Relaxed surfaces of ZnFe2O4 (Fd-3m)

Miller indices refer to the conventional cell with roughly a = 8.4 Å. A slab's termination, or an adsorbate's site, needn't be the most stable one. Unless it was free, the lattice is the bulk crystal's, which may come from another functional.

A (100) slab with H added as an adsorbate (16 Fe, 1 H, 32 O and 8 Zn atoms, net moment 1 μB), relaxed in r2SCAN+U with the first 15 atoms held:
57
Lattice="8.4433 0 0 0 8.4433 0 0 0 22.5994" pbc="T T F"
Zn 5.27 7.386 6.564
O 6.502 0.177 6.829
O 4.381 2.196 6.819
O 6.159 4.143 6.816
O 4.034 6.156 6.812
O 0.074 6.5 6.817
O 2.021 8.282 6.814
Fe 0.117 0.009 6.985
O 8.287 1.965 6.998
Fe 6.334 2.238 6.987
Fe 4.205 4.1 6.984
O 2.25 4.372 6.996
Fe 1.981 6.328 6.983
Zn 3.152 1.064 7.804
Zn 7.388 5.271 7.805
Fe 0.013 2.133 8.931
Fe 2.083 4.207 8.931
O 8.356 0.098 8.961
O 6.42 2.034 8.963
O 4.12 4.301 8.962
O 2.187 6.241 8.961
O 6.212 6.44 9.006
O 4.328 8.331 8.995
Fe 6.349 0.022 9.075
O 2.029 2.193 9.055
O 0.068 4.147 9.067
Fe 4.197 6.306 9.074
Zn 5.274 3.168 10.054
Zn 1.055 7.399 10.065
Fe 2.121 2.072 11.012
Fe 8.422 4.253 11.027
O 4.285 6.412 11.038
O 6.239 8.373 11.026
O 2.214 0.107 11.116
O 0.105 2.224 11.103
O 1.996 4.106 11.094
O 6.408 4.327 11.145
O 8.338 6.256 11.14
Fe 4.172 8.418 11.109
O 4.14 2.015 11.167
Fe 6.315 6.372 11.163
Zn 7.372 1.051 12.285
Zn 3.134 5.302 12.286
Fe 4.356 2.211 13.109
Fe 6.241 4.256 13.114
O 6.444 6.213 13.121
Fe 0 6.481 13.128
O 4.25 0.12 13.201
Fe 2.099 8.322 13.19
O 2.359 1.92 13.298
O 6.246 2.3 13.292
O 4.319 4.116 13.288
O 8.266 4.38 13.266
O 1.922 6.386 13.311
O 0.062 8.349 13.334
Zn 1.077 3.14 13.492
H 4.939 7.979 13.557

A (100) slab with H added as an adsorbate (16 Fe, 1 H, 32 O and 8 Zn atoms, net moment 1 μB), relaxed in r2SCAN+U with the first 15 atoms held:
57
Lattice="8.4433 0 0 0 8.4433 0 0 0 22.5994" pbc="T T F"
Zn 5.27 7.386 6.564
O 6.502 0.177 6.829
O 4.381 2.196 6.819
O 6.159 4.143 6.816
O 4.034 6.156 6.812
O 0.074 6.5 6.817
O 2.021 8.282 6.814
Fe 0.117 0.009 6.985
O 8.287 1.965 6.998
Fe 6.334 2.238 6.987
Fe 4.205 4.1 6.984
O 2.25 4.372 6.996
Fe 1.981 6.328 6.983
Zn 3.152 1.064 7.804
Zn 7.388 5.271 7.805
Fe 0.029 2.108 8.932
Fe 2.105 4.188 8.926
O 8.347 0.08 8.966
O 6.427 2.037 8.961
O 0.076 4.15 9.027
O 4.131 4.311 8.967
O 2.18 6.23 8.961
O 6.222 6.431 9.028
O 4.328 8.322 8.98
Fe 6.324 0.029 9.058
O 2.026 2.193 9.081
Fe 4.182 6.325 9.091
Zn 5.268 3.157 10.072
Zn 1.052 7.375 10.06
Fe 8.419 4.243 10.931
O 4.289 6.421 11.045
O 6.245 8.375 11.025
O 4.131 2 11.111
Fe 2.169 2.115 11.089
O 0.074 2.248 11.061
O 1.971 4.137 11.123
Fe 6.304 6.352 11.134
Fe 4.231 0.015 11.239
O 2.182 0.081 11.15
O 6.433 4.285 11.208
O 8.344 6.222 11.167
Zn 7.461 0.986 12.166
Zn 3.183 5.291 12.329
O 6.433 6.259 13.075
Fe 2.068 8.328 13.12
O 3.995 0.159 13.156
O 2.092 1.952 13.207
Fe 4.209 2.144 13.237
Fe 6.208 4.346 13.173
Fe 8.421 6.436 13.157
O 4.356 4.107 13.349
O 1.92 6.408 13.284
O 0.108 8.341 13.336
O 6.412 2.213 13.422
Zn 0.922 3.218 13.569
O 8.15 4.491 13.672
H 6.646 1.889 14.299

A (100) slab with H added as an adsorbate (16 Fe, 1 H, 32 O and 8 Zn atoms, net moment 1 μB), relaxed in r2SCAN+U with the first 15 atoms held:
57
Lattice="8.4433 0 0 0 8.4433 0 0 0 22.5994" pbc="T T F"
Zn 5.27 7.386 6.564
O 6.502 0.177 6.829
O 4.381 2.196 6.819
O 6.159 4.143 6.816
O 4.034 6.156 6.812
O 0.074 6.5 6.817
O 2.021 8.282 6.814
Fe 0.117 0.009 6.985
O 8.287 1.965 6.998
Fe 6.334 2.238 6.987
Fe 4.205 4.1 6.984
O 2.25 4.372 6.996
Fe 1.981 6.328 6.983
Zn 3.152 1.064 7.804
Zn 7.388 5.271 7.805
Fe 2.086 4.166 8.93
O 8.348 0.078 8.969
O 6.419 2.033 8.958
Fe 0.043 2.115 8.953
O 2.015 2.197 9.006
O 4.126 4.31 8.968
O 2.176 6.238 8.967
O 6.216 6.435 9.016
O 4.327 8.325 9.015
Fe 6.343 0.049 9.066
O 0.065 4.159 9.06
Fe 4.161 6.311 9.072
Zn 5.273 3.161 10.053
Zn 1.061 7.4 10.07
Fe 8.418 4.217 10.996
Fe 6.318 6.338 11.035
O 4.308 6.401 11.04
O 6.26 8.336 11.037
Fe 2.15 2.117 11.09
O 8.439 2.255 11.092
O 1.965 4.154 11.142
O 2.204 0.064 11.197
O 4.225 1.992 11.181
O 6.398 4.337 11.175
O 8.328 6.249 11.174
Fe 4.224 8.439 11.157
Zn 7.37 1.046 12.274
Zn 3.173 5.281 12.284
O 4.107 0.096 13.128
Fe 4.286 2.083 13.135
Fe 6.205 4.119 13.117
Fe 0.083 6.444 13.112
O 6.405 6.25 13.163
Fe 2.124 8.36 13.154
O 6.233 2.23 13.344
O 4.318 4.069 13.295
O 8.214 4.433 13.341
O 1.979 6.424 13.332
O 0.137 8.333 13.293
O 2.291 1.904 13.531
Zn 1.022 3.153 13.505
H 5.767 6.896 13.509

A (100) slab with H added as an adsorbate (16 Fe, 1 H, 32 O and 8 Zn atoms, net moment 1 μB), relaxed in r2SCAN+U with the first 15 atoms held:
57
Lattice="8.4433 0 0 0 8.4433 0 0 0 22.5994" pbc="T T F"
Zn 5.27 7.386 6.564
O 6.502 0.177 6.829
O 4.381 2.196 6.819
O 6.159 4.143 6.816
O 4.034 6.156 6.812
O 0.074 6.5 6.817
O 2.021 8.282 6.814
Fe 0.117 0.009 6.985
O 8.287 1.965 6.998
Fe 6.334 2.238 6.987
Fe 4.205 4.1 6.984
O 2.25 4.372 6.996
Fe 1.981 6.328 6.983
Zn 3.152 1.064 7.804
Zn 7.388 5.271 7.805
Fe 0.022 2.118 8.931
Fe 2.096 4.198 8.928
O 4.353 8.304 8.914
O 8.349 0.094 8.961
O 6.425 2.048 8.973
O 4.125 4.307 8.963
O 2.173 6.237 8.969
O 6.235 6.422 9.025
Fe 6.321 0.05 9.097
O 2.028 2.191 9.074
O 0.071 4.146 9.059
Fe 4.175 6.331 9.086
Zn 5.262 3.166 10.075
Zn 1.041 7.395 10.063
Fe 2.141 2.08 11.049
Fe 8.429 4.231 10.989
Fe 6.334 6.341 11.041
O 4.331 6.355 11.045
O 6.32 8.324 11.046
O 0.094 2.24 11.115
O 1.984 4.12 11.109
O 2.148 0.1 11.165
O 4.137 2.026 11.18
O 6.427 4.319 11.188
O 8.349 6.228 11.186
Fe 4.216 8.395 11.23
Zn 7.431 1.004 12.287
Zn 3.209 5.228 12.283
Fe 4.341 2.064 13.145
Fe 6.222 4.133 13.138
Fe 0.102 6.455 13.137
Fe 2.183 8.326 13.119
O 2.252 1.971 13.234
O 6.414 6.26 13.178
O 4.091 0.162 13.32
O 6.286 2.234 13.284
O 2.001 6.385 13.28
O 4.344 4.049 13.352
O 8.201 4.467 13.417
O 0.178 8.323 13.356
Zn 1.002 3.195 13.508
H 5.776 6.904 13.53

A (100) slab with H added as an adsorbate (16 Fe, 1 H, 32 O and 8 Zn atoms, net moment 1 μB), relaxed in r2SCAN+U with the first 15 atoms held:
57
Lattice="8.4433 0 0 0 8.4433 0 0 0 22.5994" pbc="T T F"
Zn 5.27 7.386 6.564
O 6.502 0.177 6.829
O 4.381 2.196 6.819
O 6.159 4.143 6.816
O 4.034 6.156 6.812
O 0.074 6.5 6.817
O 2.021 8.282 6.814
Fe 0.117 0.009 6.985
O 8.287 1.965 6.998
Fe 6.334 2.238 6.987
Fe 4.205 4.1 6.984
O 2.25 4.372 6.996
Fe 1.981 6.328 6.983
Zn 3.152 1.064 7.804
Zn 7.388 5.271 7.805
Fe 0.017 2.127 8.932
Fe 2.084 4.19 8.932
O 8.353 0.085 8.958
O 6.413 2.031 8.96
O 4.125 4.31 8.961
O 2.198 6.238 8.961
Fe 4.211 6.312 9.035
O 6.226 6.451 9.01
O 4.326 8.334 9.003
Fe 6.354 0.03 9.086
O 2.026 2.185 9.082
O 0.07 4.152 9.06
Zn 1.032 7.369 10.04
Zn 5.288 3.185 10.066
O 0.049 2.214 11.045
Fe 8.368 4.199 11.02
O 4.326 6.429 11.005
O 6.248 8.376 11.048
Fe 4.229 0.008 11.118
O 2.187 0.064 11.124
O 4.118 2.028 11.132
Fe 2.064 2.096 11.084
O 1.975 4.13 11.086
O 6.417 4.341 11.144
O 8.36 6.226 11.177
Fe 6.343 6.34 11.171
Zn 3.131 5.44 12.111
Zn 7.332 1.138 12.325
O 4.045 0.111 13.086
Fe 4.285 2.037 13.098
O 6.523 6.172 13.146
Fe 8.41 6.497 13.14
Fe 2.068 8.373 13.092
O 2.199 1.931 13.164
Fe 5.88 4.353 13.213
O 6.146 2.377 13.292
O 1.91 6.416 13.3
O 0.11 8.382 13.264
O 3.874 4.036 13.44
O 0.162 4.282 13.417
Zn 1.978 3.786 13.624
H 8.021 3.583 13.757

A (100) slab with H added as an adsorbate (16 Fe, 1 H, 32 O and 8 Zn atoms, net moment 1 μB), relaxed in r2SCAN+U with the first 15 atoms held:
57
Lattice="8.4433 0 0 0 8.4433 0 0 0 22.5994" pbc="T T F"
Zn 5.27 7.386 6.564
O 6.502 0.177 6.829
O 4.381 2.196 6.819
O 6.159 4.143 6.816
O 4.034 6.156 6.812
O 0.074 6.5 6.817
O 2.021 8.282 6.814
Fe 0.117 0.009 6.985
O 8.287 1.965 6.998
Fe 6.334 2.238 6.987
Fe 4.205 4.1 6.984
O 2.25 4.372 6.996
Fe 1.981 6.328 6.983
Zn 3.152 1.064 7.804
Zn 7.388 5.271 7.805
Fe 0.009 2.125 8.932
Fe 2.075 4.199 8.922
O 6.203 6.475 8.921
O 8.357 0.087 8.967
O 6.417 2.03 8.957
O 4.114 4.306 8.963
O 2.191 6.235 8.965
Fe 4.231 6.313 9.035
O 4.313 8.357 9.013
Fe 6.355 0.011 9.102
O 2.024 2.193 9.092
O 0.06 4.153 9.083
Zn 5.269 3.165 10.036
Zn 1.013 7.352 10.055
Fe 8.37 4.209 11.042
O 4.288 6.469 10.987
Fe 4.214 0.014 11.094
O 2.16 0.071 11.148
Fe 2.059 2.092 11.078
O 0.052 2.218 11.059
O 1.969 4.13 11.115
O 6.221 8.439 11.068
O 4.111 2.033 11.15
O 6.369 4.298 11.193
O 8.383 6.193 11.22
Fe 6.338 6.386 11.261
Zn 3.046 5.552 12.051
Zn 7.338 1.149 12.318
O 4.04 0.098 13.097
Fe 4.279 1.991 13.104
Fe 5.824 4.326 13.067
Fe 2.043 8.374 13.116
O 2.246 1.952 13.205
Fe 8.367 6.489 13.167
O 6.158 2.43 13.341
O 3.938 4.101 13.33
O 0.093 8.391 13.281
O 0.169 4.238 13.372
O 6.537 6.008 13.385
O 1.889 6.417 13.35
Zn 2.011 3.836 13.526
H 8.06 3.54 13.757

A (100) slab with H added as an adsorbate (16 Fe, 1 H, 32 O and 8 Zn atoms, net moment 1 μB), relaxed in r2SCAN+U with the first 15 atoms held:
57
Lattice="8.4433 0 0 0 8.4433 0 0 0 22.5994" pbc="T T F"
Zn 5.27 7.386 6.564
O 6.502 0.177 6.829
O 4.381 2.196 6.819
O 6.159 4.143 6.816
O 4.034 6.156 6.812
O 0.074 6.5 6.817
O 2.021 8.282 6.814
Fe 0.117 0.009 6.985
O 8.287 1.965 6.998
Fe 6.334 2.238 6.987
Fe 4.205 4.1 6.984
O 2.25 4.372 6.996
Fe 1.981 6.328 6.983
Zn 3.152 1.064 7.804
Zn 7.388 5.271 7.805
Fe 0.015 2.16 8.941
Fe 2.038 4.203 8.942
O 4.11 4.321 8.947
O 8.354 0.085 8.962
O 6.409 2.024 8.962
O 0.067 4.142 9.007
O 2.197 6.252 8.973
Fe 4.207 6.308 9.024
O 6.237 6.449 9.035
O 4.34 8.337 9.007
Fe 6.371 0.034 9.087
O 2.036 2.181 9.086
Zn 5.234 3.155 10.003
Zn 1.018 7.369 10.059
O 4.343 6.449 10.995
O 2.194 0.063 11.147
Fe 2.077 2.102 11.068
O 0.08 2.168 11.073
O 2.058 4.094 11.104
Fe 8.365 4.17 11.102
Fe 6.37 6.351 11.133
Fe 4.233 8.438 11.1
O 6.268 8.369 11.07
O 4.146 1.998 11.152
O 6.249 4.344 11.153
O 8.356 6.229 11.226
Zn 3.113 5.465 12.042
Zn 7.394 1.109 12.323
Fe 5.884 4.268 13.041
O 4.08 0.085 13.098
Fe 4.308 1.977 13.102
Fe 2.083 8.372 13.106
O 2.274 1.942 13.22
O 6.54 6.026 13.176
Fe 0.001 6.453 13.187
O 6.208 2.4 13.318
O 1.962 6.427 13.279
O 0.125 8.347 13.324
O 3.996 4.062 13.359
Zn 2.053 3.803 13.612
O 0.291 4.418 13.84
H 8.142 3.739 14.191

A (100) slab with H added as an adsorbate (16 Fe, 1 H, 32 O and 8 Zn atoms, net moment 1 μB), relaxed in r2SCAN+U with the first 15 atoms held:
57
Lattice="8.4433 0 0 0 8.4433 0 0 0 22.5994" pbc="T T F"
Zn 5.27 7.386 6.564
O 6.502 0.177 6.829
O 4.381 2.196 6.819
O 6.159 4.143 6.816
O 4.034 6.156 6.812
O 0.074 6.5 6.817
O 2.021 8.282 6.814
Fe 0.117 0.009 6.985
O 8.287 1.965 6.998
Fe 6.334 2.238 6.987
Fe 4.205 4.1 6.984
O 2.25 4.372 6.996
Fe 1.981 6.328 6.983
Zn 3.152 1.064 7.804
Zn 7.388 5.271 7.805
Fe 0.024 2.131 8.929
O 1.992 2.225 8.928
Fe 2.086 4.195 8.931
O 8.361 0.096 8.973
O 6.424 2.024 8.968
O 4.121 4.301 8.971
O 2.194 6.24 8.964
O 6.214 6.444 9.021
O 4.321 8.338 9.046
Fe 6.349 0.02 9.092
O 0.064 4.15 9.058
Fe 4.196 6.311 9.096
Zn 5.271 3.156 10.057
Zn 1.064 7.39 10.057
Fe 2.232 1.988 10.892
Fe 8.41 4.254 10.984
O 6.406 4.312 11.142
O 8.349 6.257 11.142
O 4.308 6.396 11.065
O 6.264 8.351 11.064
O 2.222 0.013 11.218
O 4.205 1.997 11.217
O 0.11 2.222 11.172
O 1.995 4.109 11.155
Fe 6.317 6.343 11.19
Fe 4.25 8.411 11.203
Zn 7.414 0.998 12.318
Zn 3.211 5.238 12.314
Zn 1.159 3.018 12.991
Fe 6.288 4.193 13.117
O 6.511 6.15 13.137
Fe 0.025 6.372 13.118
O 4.04 0.178 13.15
Fe 4.437 2.085 13.182
O 8.325 4.336 13.188
Fe 2.134 8.222 13.183
O 6.311 2.232 13.349
O 4.352 4.008 13.305
O 1.986 6.348 13.346
O 0.209 8.307 13.308
O 2.306 1.911 14.004
H 2.173 2.058 14.948

A (100) slab with H added as an adsorbate (16 Fe, 1 H, 32 O and 8 Zn atoms, net moment 1 μB), relaxed in r2SCAN+U with the first 15 atoms held:
57
Lattice="8.4433 0 0 0 8.4433 0 0 0 22.5994" pbc="T T F"
Zn 5.27 7.386 6.564
O 6.502 0.177 6.829
O 4.381 2.196 6.819
O 6.159 4.143 6.816
O 4.034 6.156 6.812
O 0.074 6.5 6.817
O 2.021 8.282 6.814
Fe 0.117 0.009 6.985
O 8.287 1.965 6.998
Fe 6.334 2.238 6.987
Fe 4.205 4.1 6.984
O 2.25 4.372 6.996
Fe 1.981 6.328 6.983
Zn 3.152 1.064 7.804
Zn 7.388 5.271 7.805
Fe 0.006 2.143 8.931
Fe 2.074 4.213 8.933
O 8.37 0.099 8.966
O 6.417 2.02 8.965
O 4.117 4.296 8.965
O 2.195 6.247 8.962
O 6.198 6.461 8.96
O 4.312 8.342 9.011
Fe 6.378 0.002 9.074
O 2.027 2.187 9.059
O 0.072 4.151 9.068
Fe 4.211 6.288 9.072
Zn 5.287 3.177 10.067
Zn 1.047 7.38 10.059
Fe 4.227 0.016 11.02
Fe 2.115 2.109 11.004
Fe 8.374 4.249 11.05
O 4.269 6.434 11.038
O 6.224 8.375 11.029
O 4.12 2.015 11.149
O 0.106 2.22 11.103
O 1.992 4.112 11.092
O 6.418 4.345 11.112
O 2.21 0.095 11.157
O 8.33 6.269 11.158
Fe 6.272 6.322 11.252
Zn 7.34 1.085 12.289
Zn 3.131 5.302 12.278
O 4.136 0.076 13.141
Fe 4.353 2.221 13.12
Fe 8.419 6.469 13.124
Fe 2.035 8.341 13.11
Fe 6.197 4.315 13.203
O 8.311 4.422 13.246
O 6.483 6.34 13.192
O 2.331 1.887 13.323
O 6.196 2.237 13.321
O 4.228 4.098 13.312
O 1.951 6.462 13.312
O 0.14 8.401 13.281
Zn 1.117 3.184 13.496
H 4.791 7.892 13.49

A (100) slab with H added as an adsorbate (16 Fe, 1 H, 32 O and 8 Zn atoms, net moment 1 μB), relaxed in r2SCAN+U with the first 15 atoms held:
57
Lattice="8.4433 0 0 0 8.4433 0 0 0 22.5994" pbc="T T F"
Zn 5.27 7.386 6.564
O 6.502 0.177 6.829
O 4.381 2.196 6.819
O 6.159 4.143 6.816
O 4.034 6.156 6.812
O 0.074 6.5 6.817
O 2.021 8.282 6.814
Fe 0.117 0.009 6.985
O 8.287 1.965 6.998
Fe 6.334 2.238 6.987
Fe 4.205 4.1 6.984
O 2.25 4.372 6.996
Fe 1.981 6.328 6.983
Zn 3.152 1.064 7.804
Zn 7.388 5.271 7.805
Fe 0.01 2.124 8.927
Fe 2.09 4.207 8.922
O 4.35 8.305 8.899
O 8.362 0.097 8.967
O 6.423 2.035 8.971
O 4.114 4.302 8.956
O 2.176 6.237 8.969
O 6.235 6.427 9.037
Fe 6.34 0.013 9.079
O 2.028 2.189 9.07
O 0.073 4.142 9.068
Fe 4.192 6.322 9.1
Zn 5.272 3.183 10.053
Zn 1.05 7.392 10.069
Fe 2.135 2.089 11.014
Fe 8.416 4.244 11.009
O 4.304 6.333 11.041
O 6.271 8.363 11.045
Fe 4.24 0.019 11.109
O 0.111 2.227 11.126
O 1.975 4.11 11.137
O 2.186 0.089 11.197
O 4.112 2.104 11.185
O 6.421 4.309 11.174
O 8.342 6.245 11.17
Fe 6.284 6.352 11.163
Zn 7.37 1.056 12.273
Zn 3.165 5.279 12.292
Fe 4.332 2.167 13.115
Fe 6.219 4.231 13.14
O 6.44 6.21 13.139
Fe 8.41 6.426 13.133
Fe 2.027 8.315 13.133
O 2.307 1.894 13.311
O 6.233 2.267 13.295
O 1.938 6.42 13.307
O 0.116 8.35 13.325
O 4.082 0.107 13.357
O 4.305 4.089 13.353
O 8.252 4.399 13.353
Zn 1.061 3.15 13.489
H 4.719 7.885 13.658

A (100) slab with H added as an adsorbate (16 Fe, 1 H, 32 O and 8 Zn atoms, net moment 1 μB), relaxed in r2SCAN+U with the first 15 atoms held:
57
Lattice="8.4433 0 0 0 8.4433 0 0 0 22.5994" pbc="T T F"
Zn 5.27 7.386 6.564
O 6.502 0.177 6.829
O 4.381 2.196 6.819
O 6.159 4.143 6.816
O 4.034 6.156 6.812
O 0.074 6.5 6.817
O 2.021 8.282 6.814
Fe 0.117 0.009 6.985
O 8.287 1.965 6.998
Fe 6.334 2.238 6.987
Fe 4.205 4.1 6.984
O 2.25 4.372 6.996
Fe 1.981 6.328 6.983
Zn 3.152 1.064 7.804
Zn 7.388 5.271 7.805
Fe 0.046 2.138 8.931
O 8.366 0.089 8.971
O 6.419 2.022 8.968
O 2.02 2.204 8.993
Fe 2.09 4.181 8.951
O 4.139 4.299 8.968
O 2.204 6.248 8.952
O 6.216 6.45 9.02
O 4.326 8.339 9.017
Fe 6.378 0.027 9.071
O 0.054 4.152 9.063
Fe 4.196 6.287 9.069
Zn 5.269 3.151 10.068
Zn 1.062 7.374 10.053
Fe 4.203 0.009 11.028
Fe 8.437 4.247 11.018
O 4.3 6.423 11.039
O 6.232 8.375 11.043
Fe 2.102 2.072 11.063
O 0.069 2.24 11.122
O 1.971 4.221 11.064
O 4.148 2.002 11.211
O 6.401 4.326 11.16
O 8.326 6.27 11.16
Fe 6.306 6.357 11.157
O 2.232 8.434 11.201
Zn 7.347 1.089 12.274
Zn 3.12 5.322 12.261
Fe 4.321 2.197 13.149
Fe 6.231 4.237 13.117
O 6.455 6.206 13.14
Fe 8.431 6.435 13.123
Fe 2.032 8.34 13.133
O 4.164 0.06 13.157
O 6.216 2.282 13.346
O 4.297 4.114 13.269
O 8.296 4.369 13.264
O 0.109 8.364 13.275
O 1.937 6.44 13.358
Zn 1.115 3.117 13.478
H 4.805 7.858 13.494
O 2.375 1.847 13.56

A (100) slab (16 Fe, 32 O and 8 Zn atoms), relaxed in r2SCAN+U with the first 15 atoms held:
56
Lattice="8.4433 0 0 0 8.4433 0 0 0 22.5994" pbc="T T F"
Zn 5.27 7.386 6.564
O 6.502 0.177 6.829
O 4.381 2.196 6.819
O 6.159 4.143 6.816
O 4.034 6.156 6.812
O 0.074 6.5 6.817
O 2.021 8.282 6.814
Fe 0.117 0.009 6.985
O 8.287 1.965 6.998
Fe 6.334 2.238 6.987
Fe 4.205 4.1 6.984
O 2.25 4.372 6.996
Fe 1.981 6.328 6.983
Zn 3.152 1.064 7.804
Zn 7.388 5.271 7.805
Fe 0.011 2.13 8.933
Fe 2.085 4.205 8.93
O 8.355 0.097 8.962
O 6.421 2.031 8.962
O 4.119 4.307 8.96
O 2.185 6.24 8.959
O 6.215 6.443 9.007
O 4.324 8.334 9.005
Fe 6.344 0.02 9.075
O 2.028 2.189 9.066
O 0.069 4.148 9.066
Fe 4.194 6.316 9.079
Zn 5.27 3.168 10.05
Zn 1.049 7.389 10.05
Fe 2.121 2.095 11.026
Fe 8.417 4.243 11.022
O 4.288 6.41 11.036
O 6.249 8.37 11.035
O 2.198 0.084 11.141
O 4.131 2.02 11.141
O 0.102 2.223 11.096
O 1.993 4.114 11.097
O 6.408 4.318 11.14
O 8.342 6.252 11.141
Fe 6.305 6.354 11.169
Fe 4.233 8.428 11.172
Zn 7.372 1.051 12.301
Zn 3.166 5.288 12.302
O 4.065 0.151 13.103
Fe 4.335 2.109 13.118
Fe 6.202 4.229 13.115
O 6.472 6.187 13.101
Fe 8.43 6.455 13.116
Fe 2.108 8.323 13.117
O 2.281 1.934 13.289
O 6.241 2.277 13.286
O 4.297 4.06 13.288
O 8.254 4.404 13.292
O 1.939 6.417 13.289
O 0.157 8.361 13.284
Zn 1.049 3.171 13.534
